Relaxed point defects in Bi2Sn2O7 (Fd-3m)

Each is one defect in a periodic cell, named by the atoms that it adds and removes. Nearby atoms may have rearranged, and its site needn't be the most stable one. Unless it was free, the lattice is the bulk crystal's, which may come from another functional.

Bi in place of one O atom (Bi17O55Sn16, charge +5), loosely relaxed in r2SCAN:
88
Lattice="0 10.6253 0 -10.6253 0 0 0 0 10.6253" pbc="T T T"
Sn -2.845 2.696 0.018
Bi -10.408 2.559 0.067
Bi -7.387 2.441 0.231
Bi -2.668 8.039 0.164
Bi -10.366 10.094 0.161
O -1.315 4.014 0.605
O -6.545 9.203 0.844
O -9.339 4.545 1.174
O -5.846 1.343 1.278
O -7.097 6.618 1.349
O -9.331 8.539 1.263
O -3.844 9.738 1.269
O -1.837 1.49 1.36
O -4.019 3.622 1.372
O -4.015 6.617 1.424
O -0.987 6.705 1.356
O -1.247 9.305 1.807
O -6.694 3.828 1.855
Sn -2.611 0.043 2.603
Sn -8.017 5.236 2.584
Bi -5.587 7.76 2.606
Sn 0 7.909 2.737
Sn -5.235 2.666 2.75
Bi -2.751 5.369 2.777
Bi -8.015 0.059 2.974
Bi -0.013 2.424 3.113
O -3.973 1.281 3.548
O -9.353 6.512 3.493
O -1.212 0.79 3.938
O -6.713 1.758 3.921
O -6.608 6.055 3.867
O -9.723 9.351 3.922
O -1.206 3.841 4.029
O -8.864 3.921 3.961
O -4.396 3.997 4.023
O -1.331 7.064 4.014
O -6.753 9.411 3.978
O -3.377 9.391 4.035
O -3.954 6.603 4.398
O -9.268 1.279 4.584
Bi -10.426 5.344 5.17
Bi -4.969 10.509 5.185
Sn -7.91 2.682 5.337
Sn -5.328 5.342 5.298
Sn -2.668 7.936 5.296
Sn -0.029 10.517 5.378
Bi -2.729 2.822 5.496
Bi -7.867 8.098 5.64
O -6.547 3.932 6.145
O -1.286 9.18 6.179
O -9.295 3.602 6.542
O -0.925 1.298 6.565
O -3.983 4.475 6.622
O -6.175 6.693 6.569
O -4.035 8.808 6.554
O -3.956 1.26 6.711
O -7.14 1.409 6.747
O -9.249 6.625 6.727
O -1.849 6.676 6.693
O -9.25 9.758 6.653
O -1.433 3.965 7.034
O -6.729 9.245 7.236
Sn -0.023 2.675 7.706
Bi -5.492 2.613 7.791
Bi -0.245 7.865 7.833
Sn -5.281 7.951 7.938
Sn -8.009 0.054 8.023
Sn -2.671 5.311 7.981
Bi -2.686 0.106 8.153
Bi -8.084 5.353 8.155
O -9.386 1.412 8.733
O -4.037 6.591 8.826
O -9.997 4.07 9.181
O -1.345 6.283 9.238
O -6.632 7.024 9.226
O -4.365 9.28 9.217
O -1.364 2.008 9.253
O -3.595 4.049 9.327
O -6.603 0.832 9.36
O -8.753 9.374 9.432
O -6.652 3.812 9.459
O -1.179 9.306 9.498
O -3.914 1.235 9.723
O -9.225 6.634 9.682
Bi -5.144 5.333 10.464
Sn -0.052 5.562 10.618
Sn -7.857 7.914 10.575
Sn -5.226 10.498 10.602

Bi in place of one O atom (Bi17O55Sn16, charge -1), loosely relaxed in r2SCAN:
88
Lattice="0 10.6253 0 -10.6253 0 0 0 0 10.6253" pbc="T T T"
Sn -2.719 2.648 0.045
Sn -0.001 5.409 0.007
Sn -7.833 7.854 0.039
Bi -2.756 8.17 0.007
Sn -5.269 10.5 0.041
Bi -7.103 2.651 0.181
Bi -9.904 2.089 0.642
O -1.507 4.186 0.704
O -4.209 6.791 1.018
O -6.543 9.184 0.972
O -9.207 4.648 1.21
O -3.844 9.709 1.287
O -4.008 3.488 1.41
O -7.044 6.566 1.403
O -0.854 6.65 1.396
O -9.14 8.66 1.443
O -5.987 1.133 1.522
O -1.914 1.487 1.498
O -1.257 9.259 1.811
O -6.674 3.816 2.116
Bi -2.66 5.283 2.29
Bi -5.478 7.76 2.626
Sn -2.586 10.602 2.636
Sn -7.998 5.234 2.686
Sn -10.583 7.949 2.719
Bi -7.936 0.045 2.769
Sn -5.219 2.6 2.81
Bi -0.049 2.441 3.418
O -9.361 6.517 3.542
O -3.925 1.245 3.598
O -1.481 4.309 3.736
O -6.634 6.121 3.948
O -6.655 9.343 3.945
O -1.172 0.517 3.967
O -6.625 1.675 4.036
O -8.813 3.918 4.049
O -9.642 9.24 4.03
O -3.454 9.332 4.014
O -4.42 3.945 4.089
O -1.244 7.181 4.099
O -3.991 6.653 4.449
O -9.152 1.151 4.622
Bi -0.042 5.504 5.093
Bi -5.056 10.546 5.191
Sn -5.306 5.369 5.302
Sn -2.699 7.947 5.313
Sn -7.905 2.625 5.356
Bi -2.753 2.959 5.353
Sn -10.584 10.47 5.423
Bi -7.93 8.098 5.527
O -6.516 3.914 6.097
O -1.289 9.168 6.206
O -4.124 1.601 6.418
O -9.562 6.872 6.478
O -0.856 1.244 6.623
O -3.94 4.495 6.615
O -6.175 6.682 6.589
O -4.02 8.816 6.598
O -9.227 3.455 6.679
O -1.855 6.649 6.697
O -9.205 9.693 6.699
O -7.074 1.404 6.778
O -1.388 3.919 7.06
O -6.655 9.287 7.147
Bi -5.504 2.735 7.757
Sn -0.01 2.611 7.9
Bi -0.32 7.932 7.862
Sn -5.305 7.958 7.922
Sn -7.925 0.025 8.029
Sn -2.606 5.245 8.018
Bi -8.383 5.269 7.994
Bi -2.665 0.366 8.057
O -9.434 1.178 8.681
O -4.04 6.539 8.73
O -6.908 4.134 8.978
O -9.973 4.161 9.104
O -1.634 9.501 9.127
O -1.501 1.929 9.163
O -3.562 4 9.333
O -1.323 6.24 9.263
O -6.543 7.065 9.32
O -6.565 0.791 9.37
O -4.479 9.161 9.357
O -8.483 9.319 9.445
O -9.248 6.669 9.767
O -3.933 1.213 9.861
Bi -5.267 5.42 10.28
Bi -10.356 9.922 10.585

Bi in place of one O atom (Bi17O55Sn16, charge -3), loosely relaxed in r2SCAN:
88
Lattice="0 10.6253 0 -10.6253 0 0 0 0 10.6253" pbc="T T T"
Bi -5.312 5.309 0.079
Bi -2.675 7.95 0.446
O -1.224 4.007 0.677
O -6.619 9.401 0.678
O -5.967 1.489 1.186
O -9.135 4.658 1.184
O -0.84 6.657 1.246
O -3.97 9.785 1.246
O -1.98 1.33 1.343
O -3.888 3.616 1.316
O -7.008 6.738 1.316
O -9.295 8.647 1.343
O -6.53 4.095 1.731
O -4.171 6.454 1.702
Bi -9.869 0.759 1.802
O -1.518 9.108 1.986
Bi -7.1 0.036 2.628
Sn -2.729 0.014 2.641
Sn -5.222 2.772 2.62
Bi -10.591 3.531 2.629
Sn -7.853 5.403 2.62
Sn -10.611 7.897 2.641
Bi -2.754 5.242 2.896
Bi -5.386 7.872 2.893
O -3.965 1.41 3.502
O -9.214 6.661 3.5
O -6.606 1.993 3.889
O -8.632 4.02 3.888
O -4.463 4.094 3.961
O -6.531 6.162 3.961
O -1.341 7.035 3.991
O -3.591 9.285 3.992
O -1.508 0.668 4.161
O -9.958 9.117 4.161
O -1.643 3.731 4.306
O -6.893 8.982 4.306
O -9.295 1.327 4.589
O -3.98 6.644 4.55
Bi -2.651 2.21 5.324
Sn -7.974 2.652 5.261
Bi -8.415 7.974 5.323
Sn -2.607 8.018 5.266
Sn -10.596 0.028 5.371
Bi -0.167 5.192 5.438
Sn -5.333 5.292 5.378
Bi -5.434 10.46 5.434
O -6.665 3.962 6.17
O -1.329 9.295 6.224
O -7.026 1.296 6.517
O -9.331 3.598 6.516
O -0.824 1.425 6.604
O -9.199 9.802 6.604
O -4.046 4.441 6.703
O -6.184 6.58 6.703
O -1.867 6.666 6.655
O -3.958 8.757 6.656
O -4.189 1 6.834
O -9.624 6.437 6.833
O -1.303 4.105 7.131
O -6.52 9.323 7.13
Sn -7.848 0.031 7.889
Sn -10.595 2.776 7.889
Bi -5.228 2.741 7.974
Sn -2.73 5.313 7.986
Bi -7.88 5.401 7.972
Bi -0.243 7.811 8.025
Sn -5.312 7.896 7.986
Bi -2.814 10.382 8.026
O -9.121 1.505 8.62
O -4.024 6.602 8.851
O -6.55 4.077 9.229
O -1.289 6.13 9.191
O -4.496 9.337 9.192
O -6.607 0.953 9.257
O -1.227 1.974 9.263
O -3.497 3.938 9.29
O -9.673 4.016 9.259
O -6.688 7.128 9.288
O -8.648 9.398 9.263
O -1.668 8.957 9.537
O -3.895 1.327 9.68
O -9.298 6.731 9.68
Bi -0.023 10.6 9.651
Sn -5.241 0.048 10.523
Bi -8.061 2.571 10.524
Sn -10.577 5.385 10.522
Sn -2.593 2.649 10.621
Sn -7.976 8.032 10.622

Bi in place of one O atom (Bi17O55Sn16, charge +2, atomic moments summing to 0.7 μB), loosely relaxed in r2SCAN:
88
Lattice="0 10.6253 0 -10.6253 0 0 0 0 10.6253" pbc="T T T"
Sn -2.663 2.669 0.043
Sn -0.093 5.456 0.016
Sn -7.967 7.934 0.027
Sn -5.236 10.382 0.043
Bi -9.291 2.555 0.13
Bi -2.592 8.007 0.18
Bi -10.446 10.266 0.157
O -1.411 4.096 0.823
O -6.668 9.245 0.961
O -9.314 4.573 1.226
O -4.021 6.561 1.244
O -7.11 6.602 1.348
O -0.938 6.726 1.348
O -9.37 8.681 1.321
O -3.886 9.607 1.345
O -1.797 1.383 1.426
O -3.912 3.391 1.518
O -5.887 1.075 1.579
O -1.286 9.3 1.841
O -6.632 3.801 2.013
Bi -2.723 5.074 2.509
Bi -7.693 0.111 2.642
Sn -7.968 5.219 2.617
Sn -2.678 10.614 2.647
Bi -5.473 7.696 2.698
Sn -0.013 7.936 2.752
Bi -0.121 2.289 2.874
Sn -5.228 2.615 2.911
O -9.356 6.507 3.452
O -3.934 1.265 3.682
O -1.302 3.792 3.834
O -1.263 0.738 3.948
O -6.618 6.106 3.893
O -6.62 9.351 3.911
O -6.709 1.701 4.008
O -8.853 3.957 3.979
O -4.366 4.005 4.088
O -1.294 7.055 4.067
O -9.745 9.227 4.06
O -3.442 9.351 4.058
O -4.046 6.684 4.434
O -9.369 1.304 4.524
Bi -10.513 5.352 5.021
Sn -8.035 2.62 5.311
Sn -5.334 5.387 5.314
Sn -2.682 7.917 5.296
Bi -5.042 10.452 5.297
Sn -0.014 10.547 5.366
Bi -2.641 2.735 5.46
Bi -8.031 8.205 5.482
O -6.563 3.884 5.977
O -1.302 9.193 6.179
O -9.543 6.817 6.433
O -0.914 1.323 6.567
O -9.307 3.568 6.631
O -6.25 6.662 6.617
O -4.062 8.791 6.553
O -3.982 1.354 6.687
O -4.059 4.457 6.681
O -1.938 6.685 6.747
O -9.264 9.786 6.682
O -7.191 1.439 6.77
O -1.452 3.957 7.052
O -6.718 9.314 7.156
Bi -5.501 2.811 7.593
Sn -0.079 2.667 7.835
Bi -0.325 7.918 7.793
Sn -5.35 7.99 7.901
Sn -2.688 5.262 8.019
Bi -8.333 5.375 8
Sn -7.978 0.045 8.056
Bi -2.695 0.215 8.27
O -9.399 1.36 8.743
O -4.102 6.574 8.749
O -6.799 4.227 8.94
O -1.456 1.913 9.189
O -9.982 4.132 9.156
O -1.4 6.239 9.291
O -6.593 7.203 9.344
O -4.394 9.212 9.262
O -6.583 0.691 9.426
O -3.563 4.03 9.404
O -8.803 9.391 9.453
O -1.271 9.414 9.458
O -9.28 6.634 9.763
O -3.878 1.159 9.955
Bi -5.276 5.563 10.293
Bi -6.451 2.683 10.623

Bi in place of one O atom (Bi17O55Sn16, charge +4, atomic moments summing to 0.8 μB), loosely relaxed in r2SCAN:
88
Lattice="0 10.6253 0 -10.6253 0 0 0 0 10.6253" pbc="T T T"
Sn -2.53 2.659 0.047
Sn -0.096 5.397 0.032
Sn -8.048 7.936 0.015
Bi -10.412 10.412 0.036
Sn -5.305 10.312 0.074
Bi -2.556 8.044 0.251
O -1.256 3.944 0.953
O -6.681 9.152 0.965
O -9.252 4.55 1.198
O -7.106 6.59 1.303
O -4.157 6.671 1.272
O -0.956 6.678 1.338
O -9.445 8.714 1.255
O -1.79 1.342 1.428
O -3.965 3.28 1.438
O -3.915 9.612 1.372
O -5.909 1.129 1.511
O -6.626 3.755 1.91
O -1.347 9.261 1.868
Bi -0.224 2.48 2.604
Sn -7.926 5.196 2.612
Bi -2.815 5.254 2.735
Bi -5.565 7.826 2.657
Sn -0.016 7.92 2.711
Sn -2.681 10.603 2.691
Bi -7.892 0.237 2.808
Sn -5.252 2.602 2.939
O -9.351 6.494 3.414
O -3.968 1.245 3.701
O -1.347 3.869 3.819
O -1.274 0.839 3.943
O -6.594 6.106 3.862
O -6.782 9.486 3.921
O -6.738 1.733 4.015
O -8.85 3.968 3.978
O -4.372 4.035 4.036
O -1.334 7.003 4.006
O -9.754 9.229 4.017
O -3.475 9.333 4.07
O -3.967 6.616 4.402
O -9.277 1.233 4.46
Bi -10.471 5.326 5.018
Sn -8.087 2.631 5.328
Sn -5.335 5.395 5.298
Sn -2.662 7.917 5.291
Bi -5.072 10.459 5.305
Sn -0.025 10.568 5.316
Bi -2.545 2.638 5.456
Bi -8.098 8.245 5.483
O -6.608 3.915 5.959
O -1.27 9.173 6.138
O -9.553 6.81 6.486
O -4.045 8.784 6.55
O -0.904 1.314 6.566
O -6.237 6.622 6.648
O -9.234 9.844 6.634
O -7.168 1.444 6.745
O -4.073 1.403 6.697
O -9.344 3.565 6.65
O -4.091 4.458 6.674
O -1.967 6.671 6.758
O -1.479 3.898 7.1
O -6.701 9.3 7.153
Bi -5.536 2.82 7.51
Bi -0.368 7.852 7.81
Sn -0.082 2.635 7.879
Sn -5.322 7.978 7.887
Sn -7.934 0.05 8.043
Sn -2.73 5.231 8.025
Bi -8.192 5.434 7.986
Bi -2.756 0.158 8.287
O -9.342 1.372 8.77
O -4.12 6.564 8.782
O -1.394 1.772 9.238
O -10.014 3.967 9.302
O -7.19 4.02 9.26
O -1.381 6.143 9.277
O -6.655 7.211 9.306
O -4.407 9.233 9.255
O -3.502 3.957 9.437
O -8.812 9.413 9.422
O -6.585 0.722 9.461
O -1.298 9.467 9.488
O -9.294 6.583 9.719
O -3.907 1.176 10.012
Bi -5.386 5.721 10.384
Bi -5.675 2.689 10.583
Bi -8.696 2.768 10.553

Bi in place of one O atom (Bi17O55Sn16, charge -2, atomic moments summing to 0.7 μB), loosely relaxed in r2SCAN:
88
Lattice="0 10.6253 0 -10.6253 0 0 0 0 10.6253" pbc="T T T"
Sn -2.738 2.641 0.004
Sn -7.805 7.862 0.04
Sn -5.288 10.569 0.035
Bi -7.278 2.712 0.237
O -1.488 4.161 0.654
Bi -10.017 1.836 0.793
O -4.228 6.815 1.041
O -6.571 9.249 0.964
O -9.131 4.569 1.193
O -3.855 9.739 1.252
O -1.996 1.428 1.409
O -3.999 3.519 1.378
O -7.03 6.57 1.409
O -0.768 6.568 1.417
O -5.983 1.243 1.452
O -9.102 8.634 1.492
O -1.261 9.218 1.844
O -6.659 3.835 2.127
Bi -2.613 5.306 2.214
Sn -2.574 10.594 2.626
Sn -7.993 5.248 2.693
Bi -5.459 7.779 2.704
Sn -10.585 7.912 2.728
Bi -8.075 10.545 2.68
Sn -5.197 2.617 2.782
O -3.914 1.252 3.571
Bi -0.029 2.55 3.577
O -9.369 6.493 3.568
O -1.539 4.334 3.729
O -1.175 0.565 3.962
O -6.629 6.13 3.958
O -9.656 9.247 4.007
O -6.664 9.273 4.032
O -3.477 9.33 3.978
O -6.534 1.689 4.068
O -8.738 3.91 4.056
O -4.423 3.962 4.077
O -1.257 7.186 4.114
O -4.03 6.689 4.446
O -9.112 1.139 4.635
Bi -5.131 0.022 5.137
Bi -0.101 5.508 5.146
Bi -2.757 3.001 5.342
Sn -5.305 5.357 5.311
Sn -2.723 7.981 5.311
Sn -7.845 2.61 5.355
Sn -10.577 10.479 5.405
Bi -7.893 8.104 5.555
O -6.493 3.909 6.128
O -1.303 9.196 6.191
O -4.14 1.646 6.397
O -9.606 6.844 6.521
O -0.823 1.236 6.64
O -3.9 4.544 6.597
O -6.163 6.675 6.601
O -4.017 8.826 6.617
O -9.173 3.437 6.686
O -1.865 6.659 6.68
O -9.217 9.691 6.697
O -7.042 1.359 6.77
O -1.34 3.952 7.069
O -6.682 9.264 7.174
Bi -2.631 0.402 7.944
Sn -10.597 2.615 7.906
Bi -5.511 2.665 7.861
Bi -0.32 7.917 7.886
Sn -5.297 7.959 7.919
Sn -7.949 0.02 8.043
Bi -8.332 5.258 7.961
Sn -2.595 5.254 8.023
O -9.407 1.206 8.693
O -3.984 6.592 8.771
O -6.82 4.181 8.954
O -1.526 1.974 9.106
O -9.885 4.112 9.126
O -1.69 9.561 9.116
O -1.251 6.191 9.236
O -3.578 4.021 9.318
O -6.509 7.067 9.332
O -6.6 0.837 9.365
O -4.54 9.178 9.372
O -8.498 9.298 9.438
O -3.981 1.258 9.766
O -9.185 6.628 9.776
Bi -5.295 5.39 10.324
Bi -2.872 8.176 10.548
Bi -10.487 9.727 10.537
Sn -10.557 5.355 10.623

Bi in place of one Sn atom (Bi17O56Sn15, charge -1), loosely relaxed in r2SCAN:
88
Lattice="0 10.6253 0 -10.6253 0 0 0 0 10.6253" pbc="T T T"
Bi -10.539 0.159 0.042
Sn -2.639 2.65 0.043
Bi -7.868 2.796 0.143
Sn -7.964 8.003 0.054
Bi -2.549 8.144 0.198
O -1.301 3.985 0.852
O -6.653 9.363 0.864
O -3.985 6.643 1.144
O -6.117 1.34 1.306
O -1.724 1.302 1.3
O -9.284 4.511 1.313
O -0.837 6.71 1.294
O -9.3 8.916 1.324
O -3.892 9.808 1.26
O -9.187 1.443 1.436
O -3.939 3.477 1.399
O -7.149 6.688 1.393
O -6.683 3.948 1.828
O -1.37 9.257 1.852
Bi -2.772 5.191 2.534
Bi -5.423 7.8 2.598
Sn -10.57 7.992 2.65
Bi -7.88 0.035 2.697
Sn -2.634 0.054 2.657
Sn -5.321 2.656 2.67
Sn -7.971 5.317 2.676
Bi -10.525 2.707 2.808
O -3.944 1.386 3.49
O -9.24 6.686 3.505
O -6.675 1.794 3.946
O -8.815 3.944 3.949
O -1.28 0.859 3.972
O -4.407 3.972 3.988
O -1.443 3.988 3.984
O -6.618 6.217 3.96
O -3.841 6.772 3.967
O -6.658 9.169 3.988
O -9.767 9.348 3.972
O -3.49 9.448 4.036
O -1.163 7.179 4.069
O -9.324 1.343 4.509
Bi -2.789 2.589 5.23
Sn -2.658 7.987 5.191
Sn -7.951 2.652 5.298
Bi -8.086 7.896 5.276
Sn -0.032 10.591 5.341
Bi -0.287 5.431 5.373
Bi -5.234 10.355 5.369
Bi -5.141 5.482 5.491
O -6.669 4.003 6.207
O -1.418 9.283 6.196
O -2.088 6.404 6.393
O -4.227 8.556 6.398
O -3.972 1.133 6.634
O -0.845 1.276 6.726
O -7.129 1.392 6.685
O -9.225 3.463 6.689
O -9.479 6.631 6.657
O -9.325 9.776 6.687
O -3.852 3.956 6.783
O -6.663 6.783 6.773
O -1.184 4.039 7.139
O -6.589 9.441 7.131
Bi -8.047 5.164 7.802
Bi -5.39 2.513 7.9
Sn -7.978 0.043 7.977
Bi -2.495 0.12 8.036
Sn -10.581 2.66 7.991
Sn -2.639 5.196 7.969
Sn -5.431 7.989 7.97
Bi -10.46 8.017 8.175
O -4.231 6.397 8.518
O -9.336 1.29 8.891
O -6.631 3.971 9.186
O -1.347 6.203 9.217
O -4.424 9.249 9.243
O -6.641 0.844 9.314
O -1.336 1.814 9.287
O -9.774 3.982 9.335
O -8.791 9.268 9.267
O -3.457 4.064 9.45
O -1.202 9.41 9.429
O -6.561 7.175 9.457
O -3.934 1.315 9.759
O -9.353 6.736 9.803
Bi -5.222 5.422 10.316
Sn -0.035 5.334 10.601
Sn -5.284 10.603 10.583

Sn in place of one O atom (Bi16O55Sn17, charge +2), loosely relaxed in r2SCAN:
88
Lattice="0 10.6253 0 -10.6253 0 0 0 0 10.6253" pbc="T T T"
Sn -2.685 2.677 0.05
Sn -0.088 5.395 0.041
Sn -7.992 7.913 0.013
Sn -9.198 2.592 0.106
Bi -10.418 10.319 0.064
Sn -5.253 10.387 0.062
Bi -2.555 8.014 0.241
O -1.307 3.954 0.907
O -6.601 9.13 0.904
O -9.305 4.505 1.25
O -4.084 6.663 1.266
O -0.926 6.711 1.326
O -9.376 8.704 1.288
O -1.849 1.368 1.429
O -7.14 6.593 1.354
O -3.894 9.619 1.362
O -3.905 3.418 1.524
O -5.947 1.092 1.555
O -1.317 9.275 1.858
O -6.64 3.787 2.002
Bi -0.284 2.48 2.618
Sn -7.96 5.196 2.633
Bi -5.587 7.786 2.581
Bi -2.872 5.166 2.692
Sn -10.624 7.93 2.717
Sn -2.675 10.595 2.683
Bi -7.844 0.269 2.803
Sn -5.228 2.604 2.876
O -9.36 6.498 3.435
O -3.96 1.248 3.679
O -1.37 3.921 3.853
O -6.621 6.12 3.894
O -6.732 9.483 3.862
O -1.279 0.798 3.952
O -6.702 1.743 4.029
O -8.847 3.988 4.033
O -1.284 7.065 4.049
O -9.735 9.238 4.021
O -4.391 4.018 4.055
O -3.454 9.344 4.083
O -3.97 6.61 4.442
O -9.249 1.231 4.474
Bi -10.492 5.351 5.026
Sn -5.343 5.39 5.304
Sn -2.664 7.913 5.296
Bi -5.035 10.452 5.294
Sn -0.005 10.57 5.315
Sn -8.06 2.636 5.351
Bi -2.521 2.635 5.46
Bi -8.043 8.23 5.458
O -6.559 3.884 5.983
O -1.278 9.197 6.159
O -9.509 6.858 6.43
O -0.859 1.344 6.546
O -4.074 8.75 6.544
O -3.956 1.317 6.645
O -6.283 6.63 6.638
O -9.317 3.559 6.681
O -4.064 4.466 6.68
O -1.907 6.684 6.747
O -9.264 9.801 6.659
O -7.192 1.451 6.789
O -1.45 3.915 7.091
O -6.724 9.299 7.152
Bi -5.46 2.82 7.571
Bi -0.316 7.923 7.785
Sn -0.065 2.646 7.891
Sn -5.358 7.981 7.91
Sn -7.972 0.045 8.048
Sn -2.68 5.261 8.001
Bi -8.199 5.477 7.991
Bi -2.738 0.17 8.31
O -4.099 6.572 8.748
O -9.41 1.319 8.809
O -6.687 4.282 8.873
O -1.461 1.873 9.219
O -9.934 3.953 9.33
O -1.364 6.158 9.286
O -6.66 7.134 9.284
O -4.414 9.229 9.252
O -6.598 0.668 9.438
O -3.533 4.059 9.427
O -8.808 9.363 9.417
O -1.279 9.415 9.443
O -9.276 6.571 9.771
O -3.883 1.151 9.96
Bi -5.222 5.524 10.303
Bi -6.454 2.687 10.586

Sn in place of one O atom (Bi16O55Sn17, charge +4), loosely relaxed in r2SCAN:
88
Lattice="0 10.6253 0 -10.6253 0 0 0 0 10.6253" pbc="T T T"
Sn -10.328 2.547 0.038
Sn -2.764 2.691 0.042
Sn -0.022 5.514 -0.001
Bi -10.388 10.152 0.072
Bi -7.386 2.542 0.221
Bi -2.614 8.018 0.193
O -1.197 3.932 0.675
O -6.537 9.199 0.819
O -9.238 4.592 1.148
O -5.881 1.334 1.303
O -0.954 6.705 1.331
O -9.329 8.595 1.257
O -3.887 9.71 1.284
O -3.984 3.595 1.386
O -7.081 6.649 1.359
O -4.019 6.653 1.423
O -1.894 1.491 1.483
O -1.287 9.29 1.797
O -6.65 3.86 1.881
Sn -7.988 5.263 2.601
Bi -5.585 7.847 2.561
Sn -2.662 10.614 2.633
Sn 0.001 7.922 2.716
Sn -5.217 2.65 2.752
Bi -2.777 5.371 2.822
Bi -8.072 0.115 2.947
Bi -0.201 2.397 2.977
O -9.348 6.538 3.49
O -4.002 1.248 3.591
O -1.246 0.724 3.949
O -6.717 1.772 3.921
O -6.612 6.109 3.896
O -9.733 9.352 3.916
O -6.794 9.452 3.93
O -1.307 3.864 4.015
O -8.842 3.969 3.969
O -4.406 3.997 4.032
O -1.339 7.084 3.996
O -3.442 9.347 4.047
O -3.935 6.577 4.448
O -9.268 1.266 4.551
Bi -10.389 5.299 5.124
Bi -5.028 10.514 5.196
Sn -7.942 2.685 5.313
Sn -5.344 5.338 5.306
Sn -2.659 7.935 5.308
Sn -0.012 10.527 5.384
Bi -2.725 2.808 5.539
Bi -7.873 8.087 5.59
O -6.57 3.931 6.149
O -1.275 9.177 6.178
O -9.313 3.583 6.548
O -0.925 1.305 6.556
O -3.994 4.47 6.641
O -6.178 6.689 6.586
O -4.002 8.817 6.596
O -9.234 9.742 6.643
O -4.004 1.242 6.713
O -7.135 1.411 6.72
O -9.257 6.622 6.655
O -1.852 6.67 6.707
O -1.446 3.934 7.075
O -6.71 9.252 7.201
Sn -0.023 2.648 7.739
Bi -5.517 2.607 7.795
Bi -0.237 7.848 7.82
Sn -5.29 7.955 7.946
Sn -7.99 0.051 8.006
Sn -2.665 5.302 7.995
Bi -8.082 5.354 8.134
Bi -2.737 0.038 8.151
O -9.374 1.374 8.707
O -4.036 6.591 8.827
O -9.946 4.021 9.214
O -6.627 7.03 9.237
O -4.385 9.306 9.21
O -6.585 0.847 9.334
O -1.277 1.976 9.342
O -1.328 6.24 9.251
O -6.644 3.91 9.396
O -3.54 4.056 9.371
O -1.217 9.285 9.424
O -8.731 9.379 9.419
O -9.232 6.639 9.668
O -3.867 1.233 9.766
Bi -5.115 5.338 10.466
Sn -7.875 7.914 10.578
Sn -5.234 10.531 10.605

Sn in place of one O atom (Bi16O55Sn17, charge +6), loosely relaxed in r2SCAN:
88
Lattice="0 10.6253 0 -10.6253 0 0 0 0 10.6253" pbc="T T T"
O -1.373 4.052 0.863
O -4.032 3.534 1.216
O -6.516 10.045 1.202
O -9.308 1.305 1.345
O -1.618 1.395 1.263
O -9.303 4.455 1.263
O -3.992 6.554 1.332
O -3.922 10.082 1.283
O -0.862 6.593 1.355
O -7.153 6.705 1.383
O -9.24 8.779 1.375
O -6.625 4.014 1.714
O -1.183 9.317 1.72
Sn -2.356 0.057 2.594
Sn -8.028 5.26 2.624
Bi -2.432 5.389 2.551
Sn -0.01 7.914 2.648
Bi -10.622 2.664 2.692
Sn -5.241 2.918 2.67
Bi -8.33 10.564 2.719
Bi -5.415 7.43 2.808
Sn -5.229 10.442 2.837
O -3.924 1.37 3.184
O -6.519 1.454 3.243
O -9.282 6.628 3.558
O -3.494 9.439 3.846
O -8.777 3.882 3.925
O -6.583 5.976 3.92
O -1.404 7.12 3.937
O -1.181 0.932 3.959
O -1.34 3.98 4.033
O -6.456 9.323 3.957
O -4.42 3.936 4.132
O -9.864 9.199 4.082
O -9.238 1.281 4.499
O -4.08 6.673 4.504
Bi -8.237 8.041 5.253
Sn -2.708 8.021 5.258
Sn -0.011 0.009 5.366
Sn -8.053 2.676 5.389
Bi -2.732 2.798 5.383
Sn -5.321 5.274 5.399
Bi -0.068 5.291 5.379
Bi -5.41 10.469 5.848
O -6.665 3.937 6.159
O -1.404 9.344 6.161
O -7.148 1.271 6.574
O -9.372 3.572 6.628
O -3.952 4.428 6.649
O -9.293 6.719 6.566
O -1.804 6.674 6.615
O -4.08 8.773 6.607
O -9.278 9.725 6.647
O -3.993 1.324 6.731
O -0.862 1.302 6.686
O -6.205 6.552 6.727
O -1.356 3.997 7.062
O -6.583 9.356 7.297
Bi -2.431 0.113 7.898
Bi -7.874 5.401 7.9
Sn -8.025 0.03 8.018
Sn -0.027 2.685 7.951
Sn -2.654 5.33 7.951
Sn -5.319 7.88 8.006
Bi -0.109 7.887 7.97
Bi -5.259 2.684 8.076
O -9.303 1.391 8.819
O -3.954 6.628 8.857
O -1.373 1.796 9.228
O -6.618 0.941 9.258
O -9.83 3.938 9.342
O -6.729 4.008 9.277
O -3.514 4.001 9.283
O -1.354 6.217 9.282
O -6.675 7.121 9.334
O -4.424 9.146 9.347
O -1.344 9.248 9.3
O -8.765 9.37 9.412
O -4.027 1.438 9.745
O -9.371 6.647 9.706
Sn -5.239 10.613 10.363
Bi -8.223 2.796 10.49
Bi -2.733 7.909 10.493
Sn -2.618 2.667 10.614
Bi -5.244 5.198 10.593
Sn -0.029 5.329 10.597
Sn -8.058 7.889 10.603
Bi -10.607 10.579 10.605
